Relaxed structures: Fm-3m Pd(111) on P63/mmc Ti2AlN(0001)

9 cells of Pd(111) on 7 of Ti2AlN(0001), with [01-1] along [5-4-10]; the film is strained by −4.8% and −4.8% in the plane and +5.0% along its normal. The learned potential PET-MAD placed the film on the substrate, for up to three pairs of terminations. DFT then relaxed up to 6 Å on each side of the interface, with the rest of the substrate held and the rest of the film rigid, and the same atoms of each slab alone.

The interface (Al14N14Pd54Ti28), relaxed in r2SCAN+rVV10:
110
Lattice="-1.4876 7.7296 0 -5.9502 -5.1531 0 0 0 38.4" pbc="T T F"
Al -5.949 -3.438 6.57
Al -4.462 -0.862 6.57
Al -1.486 -0.862 6.57
Al -5.949 1.715 6.57
Al -2.974 1.715 6.57
Al -4.462 4.291 6.57
Al -1.486 4.291 6.57
Ti -5.95 -1.719 8.797
Ti -2.975 -1.719 8.797
Ti -4.463 0.858 8.797
Ti -1.488 0.858 8.797
Ti -5.951 3.434 8.797
Ti -2.975 3.434 8.797
Ti -1.488 6.011 8.797
N -4.464 -2.576 9.969
N -5.951 0.001 9.969
N -2.976 0.001 9.969
N -0.001 0.001 9.969
N -4.464 2.577 9.969
N -1.489 2.577 9.969
N -2.976 5.154 9.969
Ti -5.951 -3.435 11.13
Ti -4.464 -0.859 11.13
Ti -1.489 -0.859 11.13
Ti -5.951 1.718 11.13
Ti -2.976 1.718 11.13
Ti -4.464 4.294 11.13
Ti -1.488 4.294 11.13
Al -5.95 -1.718 13.337
Al -2.975 -1.718 13.337
Al -4.463 0.859 13.337
Al -1.488 0.859 13.337
Al -5.95 3.435 13.337
Al -2.975 3.435 13.337
Al -1.488 6.012 13.337
Ti -5.95 -3.436 15.559
Ti -4.458 -0.855 15.576
Ti -1.492 -0.848 15.569
Ti -5.951 1.712 15.577
Ti -2.979 1.721 15.573
Ti -4.469 4.286 15.569
Ti -1.475 4.293 15.57
N -4.447 -2.582 16.723
N -5.943 -0.001 16.748
N -2.98 0.008 16.741
N -4.468 2.574 16.738
N -1.49 2.593 16.726
N -2.976 5.153 16.685
N -1.501 7.717 16.729
Ti -5.923 -1.747 17.891
Ti -2.941 -1.711 17.892
Ti -4.462 0.869 17.926
Ti -1.479 0.894 17.889
Ti -5.99 3.431 17.89
Ti -2.998 3.459 17.892
Ti -1.504 5.977 17.896
Pd -5.958 -3.489 19.99
Pd -2.989 5.099 20.023
Pd -4.044 -1.772 20.079
Pd -6.501 -0.866 20.086
Pd -2.012 -0.116 20.068
Pd -6.906 1.718 20.094
Pd -2.465 2.45 20.067
Pd -4.902 3.379 20.08
Pd -4.472 0.79 20.325
Pd -4.474 -3.221 22.441
Pd -0.511 0.223 22.442
Pd -1.001 2.798 22.436
Pd -2.499 -1.508 22.469
Pd -4.984 -0.649 22.536
Pd -2.972 1.073 22.536
Pd -5.465 1.953 22.542
Pd -3.468 3.655 22.47
Pd -1.507 5.387 22.475
Pd -5.466 -2.073 24.837
Pd -1.494 1.37 24.836
Pd -6.461 3.088 24.84
Pd -1.991 3.946 24.836
Pd -4.474 4.8 24.838
Pd -2.494 6.524 24.838
Pd -3.482 -0.354 24.862
Pd -5.965 0.51 24.864
Pd -3.974 2.23 24.864
Pd -5.96 -3.495 27.199
Pd -3.976 -1.778 27.199
Pd -6.456 -0.919 27.199
Pd -1.993 -0.06 27.199
Pd -4.472 0.799 27.199
Pd -6.952 1.658 27.199
Pd -2.489 2.517 27.199
Pd -4.968 3.375 27.199
Pd -2.985 5.093 27.199
Pd -4.469 -3.21 29.539
Pd -2.485 -1.493 29.539
Pd -4.965 -0.634 29.539
Pd -0.502 0.225 29.539
Pd -2.981 1.084 29.539
Pd -5.46 1.943 29.539
Pd -0.998 2.801 29.539
Pd -3.477 3.66 29.539
Pd -1.494 5.378 29.539
Pd -5.462 -2.063 31.903
Pd -3.478 -0.346 31.903
Pd -5.958 0.513 31.903
Pd -1.495 1.372 31.903
Pd -3.974 2.231 31.903
Pd -6.454 3.09 31.903
Pd -1.991 3.949 31.903
Pd -4.47 4.807 31.903
Pd -2.487 6.525 31.903

The strained slab of Fm-3m Pd(111) alone (Pd54), relaxed in r2SCAN+rVV10:
54
Lattice="-1.4876 7.7296 0 -5.9502 -5.1531 0 0 0 25.6" pbc="T T F"
Pd -5.974 -3.522 6.908
Pd -3.991 -1.804 6.908
Pd -6.471 -0.945 6.906
Pd -2.008 -0.087 6.911
Pd -4.487 0.772 6.908
Pd -6.966 1.631 6.907
Pd -2.503 2.49 6.908
Pd -4.983 3.349 6.907
Pd -2.999 5.066 6.908
Pd -4.481 -3.222 9.264
Pd -2.498 -1.504 9.265
Pd -4.977 -0.646 9.264
Pd -0.514 0.213 9.264
Pd -2.994 1.073 9.265
Pd -5.473 1.931 9.263
Pd -1.01 2.79 9.264
Pd -3.489 3.649 9.264
Pd -1.506 5.366 9.263
Pd -5.468 -2.067 11.616
Pd -3.485 -0.349 11.617
Pd -5.964 0.509 11.616
Pd -1.502 1.368 11.617
Pd -3.981 2.227 11.616
Pd -6.46 3.086 11.616
Pd -1.998 3.944 11.617
Pd -4.477 4.804 11.617
Pd -2.493 6.521 11.616
Pd -5.962 -3.501 13.967
Pd -3.979 -1.784 13.967
Pd -6.458 -0.925 13.967
Pd -1.995 -0.066 13.967
Pd -4.475 0.793 13.967
Pd -6.954 1.652 13.967
Pd -2.491 2.511 13.967
Pd -4.971 3.369 13.967
Pd -2.987 5.087 13.967
Pd -4.471 -3.216 16.307
Pd -2.488 -1.499 16.307
Pd -4.967 -0.64 16.307
Pd -0.504 0.219 16.307
Pd -2.984 1.078 16.307
Pd -5.463 1.937 16.307
Pd -1 2.796 16.307
Pd -3.479 3.654 16.307
Pd -1.496 5.372 16.307
Pd -5.464 -2.07 18.671
Pd -3.481 -0.352 18.671
Pd -5.96 0.507 18.671
Pd -1.497 1.366 18.671
Pd -3.977 2.225 18.671
Pd -6.456 3.084 18.671
Pd -1.993 3.942 18.671
Pd -4.473 4.801 18.671
Pd -2.489 6.519 18.671

The interface (Al14N14Pd54Ti28), relaxed in r2SCAN+rVV10:
110
Lattice="-1.4876 7.7296 0 -5.9502 -5.1531 0 0 0 38.4" pbc="T T F"
Ti -5.949 -3.439 6.631
Ti -4.462 -0.863 6.631
Ti -1.487 -0.863 6.631
Ti -5.949 1.714 6.631
Ti -2.974 1.714 6.631
Ti -4.462 4.29 6.631
Ti -1.487 4.29 6.631
N -4.463 -2.576 7.788
N -5.95 0.001 7.788
N -2.975 0.001 7.788
N 0 0.001 7.788
N -4.463 2.577 7.788
N -1.488 2.577 7.788
N -2.975 5.154 7.788
Ti -5.949 -1.719 8.941
Ti -2.974 -1.719 8.941
Ti -4.461 0.857 8.941
Ti -1.486 0.857 8.941
Ti -5.949 3.434 8.941
Ti -2.974 3.434 8.941
Ti -1.486 6.01 8.941
Al -5.95 -3.435 11.162
Al -4.463 -0.859 11.162
Al -1.488 -0.859 11.162
Al -5.95 1.718 11.162
Al -2.975 1.718 11.162
Al -4.463 4.294 11.162
Al -1.488 4.294 11.162
Ti -5.951 -1.721 13.386
Ti -2.974 -1.717 13.386
Ti -4.46 0.859 13.383
Ti -1.489 0.863 13.387
Ti -5.95 3.438 13.384
Ti -2.969 3.437 13.387
Ti -1.488 6.012 13.384
N -5.946 -0.001 14.545
N -4.464 2.58 14.546
N -1.49 7.727 14.546
N -4.462 -2.583 14.557
N -2.981 0.003 14.557
N -1.487 2.576 14.569
N -2.969 5.157 14.557
Ti -5.947 -3.455 15.711
Ti -4.468 -0.87 15.705
Ti -1.492 -0.851 15.706
Ti -5.95 1.716 15.694
Ti -2.992 1.723 15.71
Ti -4.451 4.293 15.706
Ti -1.472 4.305 15.711
Al -2.979 -1.719 17.911
Al -4.59 0.72 17.938
Al -5.76 3.385 17.939
Al -1.538 6.192 17.942
Al -5.926 -1.855 17.963
Al -1.614 0.905 17.962
Al -2.86 3.524 17.964
Pd -5.936 1.711 19.857
Pd -1.473 2.57 19.912
Pd -4.975 -3.398 20.033
Pd -3.403 0.857 20.026
Pd -1.987 5.096 20.038
Pd -5.406 -0.819 20.073
Pd -0.951 -0.058 20.069
Pd -4.009 3.431 20.074
Pd -2.957 -1.726 20.264
Pd -5.94 -2.297 22.42
Pd -6.434 0.284 22.409
Pd -1.959 1.132 22.418
Pd -4.455 1.982 22.403
Pd -6.915 2.847 22.403
Pd -2.468 3.7 22.421
Pd -3.956 -0.571 22.512
Pd -4.953 4.558 22.51
Pd -2.945 6.283 22.512
Pd -4.451 -2.016 24.826
Pd -2.459 -0.295 24.827
Pd -4.945 0.564 24.81
Pd -0.476 1.42 24.789
Pd -2.958 2.275 24.789
Pd -5.438 3.131 24.808
Pd -0.977 3.997 24.791
Pd -3.452 4.85 24.826
Pd -1.465 6.574 24.81
Pd -4.939 -3.442 27.163
Pd -2.955 -1.724 27.163
Pd -5.434 -0.865 27.163
Pd -0.972 -0.006 27.163
Pd -3.451 0.853 27.163
Pd -5.93 1.711 27.163
Pd -1.468 2.57 27.163
Pd -3.947 3.429 27.163
Pd -1.963 5.147 27.163
Pd -5.927 -2.298 29.502
Pd -3.943 -0.58 29.502
Pd -6.423 0.279 29.502
Pd -1.96 1.137 29.502
Pd -4.439 1.996 29.502
Pd -6.918 2.855 29.502
Pd -2.456 3.714 29.502
Pd -4.935 4.573 29.502
Pd -2.952 6.29 29.502
Pd -4.441 -2.01 31.867
Pd -2.457 -0.292 31.867
Pd -4.936 0.567 31.867
Pd -0.474 1.425 31.867
Pd -2.953 2.284 31.867
Pd -5.432 3.143 31.867
Pd -0.97 4.002 31.867
Pd -3.449 4.861 31.867
Pd -1.466 6.579 31.867
